Relaxed structures: Pm-3m TmAu(111) on Fm-3m CoSi2(111)

4 cells of TmAu(111) on 7 of CoSi2(111), with [01-1] along [2-31]; the film is strained by +0.0% and +0.0% in the plane and +0.1% along its normal. The learned potential PET-MAD placed the film on the substrate, for up to three pairs of terminations. DFT then relaxed up to 6 Å on each side of the interface, with the rest of the substrate held and the rest of the film rigid, and the same atoms of each slab alone.

The interface (24 Au, 28 Co, 56 Si and 24 Tm atoms), relaxed in r2SCAN+rVV10:
132
Lattice="-1.8766 9.7513 0 -7.5065 -6.5009 0 0 0 38.4" pbc="T T F"
Si -7.512 -4.333 7.351
Si -5.635 -1.082 7.351
Si -1.882 -1.083 7.351
Si -7.512 2.168 7.351
Si -3.759 2.168 7.351
Si -5.635 5.418 7.351
Si -1.882 5.418 7.351
Co -5.634 -3.252 7.968
Co -7.511 -0.002 7.968
Co -3.757 -0.002 7.968
Co -0.004 -0.002 7.968
Co -5.634 3.248 7.968
Co -1.881 3.248 7.968
Co -3.757 6.499 7.968
Si -7.51 -2.167 8.745
Si -3.757 -2.167 8.745
Si -5.634 1.083 8.745
Si -1.881 1.083 8.745
Si -7.51 4.333 8.745
Si -3.757 4.333 8.745
Si -1.881 7.584 8.745
Si -5.633 -3.249 10.268
Si -7.509 0.002 10.268
Si -3.756 0.001 10.268
Si -0.003 0.001 10.268
Si -5.633 3.252 10.268
Si -1.879 3.252 10.268
Si -3.756 6.502 10.268
Co -7.513 -2.167 11.041
Co -3.76 -2.167 11.041
Co -5.637 1.084 11.041
Co -1.883 1.084 11.041
Co -7.513 4.334 11.041
Co -3.76 4.334 11.041
Co -1.883 7.585 11.041
Si -7.51 -4.333 11.808
Si -5.633 -1.083 11.808
Si -1.88 -1.083 11.808
Si -7.51 2.168 11.808
Si -3.757 2.168 11.808
Si -5.633 5.418 11.808
Si -1.88 5.418 11.808
Si -7.501 -2.155 13.337
Si -3.754 -2.164 13.339
Si -5.626 1.088 13.338
Si -1.869 1.101 13.339
Si -7.495 4.325 13.337
Si -3.751 4.34 13.332
Si -1.885 7.59 13.337
Co -7.484 -4.314 14.114
Co -5.626 -1.074 14.117
Co -1.89 -1.064 14.115
Co -7.505 2.154 14.119
Co -3.749 2.182 14.11
Co -5.621 5.422 14.113
Co -1.878 5.427 14.113
Si -7.507 -6.485 14.839
Si -5.608 -3.238 14.888
Si -7.515 -0.002 14.889
Si -3.76 0.032 14.888
Si -5.638 3.256 14.881
Si -1.864 3.261 14.873
Si -3.753 6.527 14.88
Si -7.466 -4.327 16.388
Si -5.621 -1.073 16.374
Si -1.885 -1.044 16.389
Si -7.515 2.152 16.39
Si -3.74 2.203 16.355
Si -5.605 5.414 16.362
Si -1.895 5.423 16.36
Co -7.499 -6.492 17.17
Co -5.528 -3.234 17.236
Co -7.542 -0.073 17.239
Co -3.793 0.091 17.235
Co -5.633 3.242 17.201
Co -1.848 3.26 17.192
Co -3.756 6.528 17.205
Si -7.393 -2.282 17.793
Si -3.695 -2.007 17.801
Si -5.771 1.057 17.785
Si -1.828 1.094 17.827
Si -7.514 4.308 17.823
Si -3.747 4.338 17.754
Si -1.888 7.623 17.814
Tm -3.936 2.111 19.439
Tm -1.73 5.295 19.429
Tm -5.583 5.608 19.437
Tm -9.359 3.263 19.849
Tm -5.624 -1.076 20.053
Au -6.474 -3.867 20.824
Au -2.776 -0.433 20.831
Au -7.621 1.054 20.804
Au -3.748 4.343 21.206
Tm -1.788 2.198 21.927
Tm -6.582 3.695 21.92
Tm -2.876 7.106 21.939
Au -8.178 -1.597 22.144
Au -3.899 -3.076 22.188
Au -4.772 1.405 22.191
Au -0.005 0.011 22.793
Tm -6.469 -3.6 23.633
Tm -3.071 -0.563 23.636
Tm -7.357 0.85 23.617
Tm -3.761 4.303 23.926
Au -1.871 2.122 24.791
Au -6.597 3.746 24.784
Au -2.803 7.026 24.787
Au -5.634 -1.117 24.939
Tm -4.697 1.595 25.661
Tm -0.944 4.845 25.661
Tm -5.636 6.47 25.661
Tm -1.883 9.721 25.661
Au -6.574 -3.818 26.985
Au -2.821 -0.567 26.985
Au -7.512 1.058 26.985
Au -3.759 4.308 26.985
Tm -5.637 -1.113 27.773
Tm -1.883 2.137 27.773
Tm -6.575 3.762 27.773
Tm -2.822 7.013 27.773
Au -4.698 1.591 28.702
Au -0.945 4.841 28.702
Au -5.637 6.467 28.702
Au -1.883 9.717 28.702
Tm -6.576 -3.82 30.001
Tm -2.823 -0.57 30.001
Tm -7.515 1.055 30.001
Tm -3.761 4.306 30.001
Au -5.638 -1.112 30.624
Au -1.885 2.138 30.624
Au -6.577 3.764 30.624
Au -2.823 7.014 30.624

The strained slab of Pm-3m TmAu(111) alone (24 Au and 24 Tm atoms), relaxed in r2SCAN+rVV10:
48
Lattice="-1.8766 9.7513 0 -7.5065 -6.5009 0 0 0 25.6" pbc="T T F"
Tm -7.485 -6.457 7.55
Tm -3.733 -3.206 7.549
Tm -8.422 -1.582 7.549
Tm -4.67 1.668 7.549
Au -6.549 -3.755 8.41
Au -2.796 -0.505 8.41
Au -7.487 1.12 8.41
Au -3.734 4.37 8.412
Tm -5.609 -1.043 9.482
Tm -1.856 2.207 9.481
Tm -6.548 3.832 9.481
Tm -2.794 7.082 9.48
Au -7.487 -6.465 10.425
Au -3.733 -3.214 10.422
Au -8.426 -1.589 10.423
Au -4.672 1.663 10.422
Tm -6.553 -3.773 11.492
Tm -2.801 -0.522 11.492
Tm -7.492 1.103 11.492
Tm -3.739 4.353 11.493
Au -5.62 -1.077 12.491
Au -1.866 2.173 12.489
Au -6.558 3.798 12.489
Au -2.805 7.05 12.488
Tm -8.437 -1.627 13.426
Tm -4.683 1.624 13.426
Tm -9.375 3.249 13.426
Tm -5.622 6.499 13.426
Au -6.56 -3.789 14.75
Au -2.807 -0.538 14.75
Au -7.498 1.087 14.75
Au -3.745 4.337 14.75
Tm -5.623 -1.084 15.538
Tm -1.869 2.166 15.538
Tm -6.561 3.791 15.538
Tm -2.808 7.042 15.538
Au -8.438 -1.63 16.467
Au -4.684 1.62 16.467
Au -9.376 3.245 16.467
Au -5.623 6.496 16.467
Tm -6.562 -3.791 17.766
Tm -2.809 -0.541 17.766
Tm -7.5 1.084 17.766
Tm -3.747 4.335 17.766
Au -5.624 -1.083 18.39
Au -1.871 2.167 18.39
Au -6.562 3.793 18.39
Au -2.809 7.043 18.39

The interface (24 Au, 28 Co, 56 Si and 24 Tm atoms), relaxed in r2SCAN+rVV10:
132
Lattice="-1.8766 9.7513 0 -7.5065 -6.5009 0 0 0 38.4" pbc="T T F"
Si -7.512 -4.333 7.399
Si -5.635 -1.082 7.399
Si -1.882 -1.083 7.399
Si -7.512 2.168 7.399
Si -3.759 2.168 7.399
Si -5.635 5.418 7.399
Si -1.882 5.418 7.399
Co -5.634 -3.252 8.016
Co -7.511 -0.002 8.016
Co -3.757 -0.002 8.016
Co -0.004 -0.002 8.016
Co -5.634 3.248 8.016
Co -1.881 3.248 8.016
Co -3.757 6.499 8.016
Si -7.51 -2.167 8.793
Si -3.757 -2.167 8.793
Si -5.634 1.083 8.793
Si -1.881 1.083 8.793
Si -7.51 4.333 8.793
Si -3.757 4.333 8.793
Si -1.881 7.584 8.793
Si -5.633 -3.249 10.317
Si -7.509 0.002 10.317
Si -3.756 0.001 10.317
Si -0.003 0.001 10.317
Si -5.633 3.252 10.317
Si -1.879 3.252 10.317
Si -3.756 6.502 10.317
Co -7.513 -2.167 11.089
Co -3.76 -2.167 11.089
Co -5.637 1.084 11.089
Co -1.883 1.084 11.089
Co -7.513 4.334 11.089
Co -3.76 4.334 11.089
Co -1.883 7.585 11.089
Si -7.51 -4.333 11.856
Si -5.633 -1.083 11.856
Si -1.88 -1.083 11.856
Si -7.51 2.168 11.856
Si -3.757 2.168 11.856
Si -5.633 5.418 11.856
Si -1.88 5.418 11.856
Si -7.509 -2.177 13.388
Si -3.771 -2.165 13.388
Si -5.633 1.075 13.391
Si -1.888 1.085 13.393
Si -7.508 4.337 13.388
Si -3.763 4.34 13.391
Si -1.878 7.588 13.392
Co -1.895 -1.088 14.149
Co -5.64 5.429 14.147
Co -1.876 5.417 14.148
Co -7.502 -4.339 14.165
Co -5.641 -1.096 14.167
Co -7.502 2.174 14.151
Co -3.766 2.181 14.162
Si -7.506 0.005 14.904
Si -3.768 0.013 14.913
Si -0.021 -0.004 14.902
Si -1.874 3.244 14.901
Si -5.633 3.28 14.935
Si -3.764 6.504 14.916
Si -5.635 -3.257 14.956
Si -7.475 -4.359 16.443
Si -5.616 -1.143 16.434
Si -1.934 -1.091 16.427
Si -7.502 2.196 16.407
Si -3.754 2.194 16.435
Si -5.639 5.442 16.401
Si -1.883 5.383 16.404
Co -7.475 -0.013 17.209
Co -3.808 0.02 17.218
Co -1.855 3.225 17.232
Co -3.791 6.478 17.225
Co -1.916 9.686 17.217
Co -5.584 -3.284 17.305
Co -5.653 3.354 17.272
Si -5.629 1.186 17.735
Si -1.873 7.513 17.694
Si -7.53 -2.181 17.868
Si -1.86 1.081 17.853
Si -3.683 4.295 17.898
Si -3.712 -2.1 17.966
Si -7.649 4.247 18.024
Au -6.606 2.397 19.74
Au -2.774 6.081 19.701
Au -6.478 -3.508 19.816
Tm -5.784 -0.7 19.76
Au -2.98 0.265 19.84
Tm -5.618 5.299 19.811
Tm -2.14 8.964 20.124
Tm -1.842 3.249 20.152
Au -3.597 -1.925 21.624
Au -8.136 -0.119 21.631
Au -4.359 3.159 21.723
Au -7.381 -5.116 21.912
Tm -6.321 -2.492 22.532
Tm -7.109 2.475 22.515
Tm -3.402 5.771 22.501
Tm -2.635 0.761 22.569
Au -2.446 8.454 23.358
Au -1.601 3.446 23.57
Au -6.273 5.146 23.647
Au -5.386 0.204 23.706
Tm -3.447 -1.92 24.582
Tm -8.182 -0.261 24.567
Tm -4.397 3.007 24.621
Tm -7.235 -5.18 24.701
Au -6.29 -2.448 25.472
Au -2.537 0.803 25.472
Au -7.228 2.428 25.472
Au -3.475 5.678 25.472
Tm -5.353 0.262 26.584
Tm -1.6 3.513 26.584
Tm -6.291 5.138 26.584
Tm -2.538 8.389 26.584
Au -7.231 -5.157 27.787
Au -3.478 -1.907 27.787
Au -8.169 -0.281 27.787
Au -4.416 2.969 27.787
Tm -6.295 -2.449 28.684
Tm -2.542 0.802 28.684
Tm -7.233 2.427 28.684
Tm -3.48 5.677 28.684
Au -5.359 0.259 29.7
Au -1.606 3.509 29.7
Au -6.297 5.135 29.7
Au -2.544 8.385 29.7
Tm -7.237 -5.159 30.737
Tm -3.484 -1.908 30.737
Tm -8.175 -0.283 30.737
Tm -4.422 2.967 30.737

The strained slab of Pm-3m TmAu(111) alone (24 Au and 24 Tm atoms), relaxed in r2SCAN+rVV10:
48
Lattice="-1.8766 9.7513 0 -7.5065 -6.5009 0 0 0 25.6" pbc="T T F"
Au -6.289 -2.477 7.51
Au -2.535 0.773 7.51
Au -7.227 2.399 7.51
Au -3.474 5.649 7.51
Tm -5.348 0.239 8.094
Tm -1.595 3.489 8.095
Tm -6.286 5.115 8.092
Tm -2.533 8.365 8.093
Au -7.223 -5.175 9.267
Au -3.47 -1.924 9.267
Au -8.161 -0.299 9.265
Au -4.409 2.952 9.266
Tm -6.285 -2.463 10.227
Tm -2.531 0.787 10.227
Tm -7.222 2.412 10.227
Tm -3.469 5.662 10.227
Au -5.346 0.247 11.088
Au -1.593 3.497 11.091
Au -6.284 5.123 11.083
Au -2.531 8.373 11.085
Tm -7.223 -5.177 12.279
Tm -3.47 -1.926 12.279
Tm -8.162 -0.301 12.279
Tm -4.409 2.95 12.279
Au -6.29 -2.484 13.132
Au -2.537 0.766 13.132
Au -7.228 2.391 13.132
Au -3.475 5.642 13.132
Tm -5.353 0.226 14.244
Tm -1.6 3.476 14.244
Tm -6.291 5.101 14.244
Tm -2.538 8.352 14.244
Au -7.231 -5.194 15.447
Au -3.478 -1.943 15.447
Au -8.169 -0.318 15.447
Au -4.416 2.932 15.447
Tm -6.295 -2.485 16.344
Tm -2.542 0.765 16.344
Tm -7.233 2.39 16.344
Tm -3.48 5.641 16.344
Au -5.359 0.222 17.36
Au -1.606 3.473 17.36
Au -6.298 5.098 17.36
Au -2.544 8.349 17.36
Tm -7.237 -5.195 18.397
Tm -3.484 -1.945 18.397
Tm -8.175 -0.32 18.397
Tm -4.422 2.931 18.397
